Relaxed crystal structures

Fe3AlSi2 (P4/mmm), relaxed in PBEsol:
{"group": "P4/mmm", "cell": {"a": 2.759, "c": 8.318}, "sites": [["Fe", "1a", 0, 0, 0], ["Fe", "2g", 0, 0, 0.3198], ["Al", "1d", 0.5, 0.5, 0.5], ["Si", "2h", 0.5, 0.5, 0.1669]]}
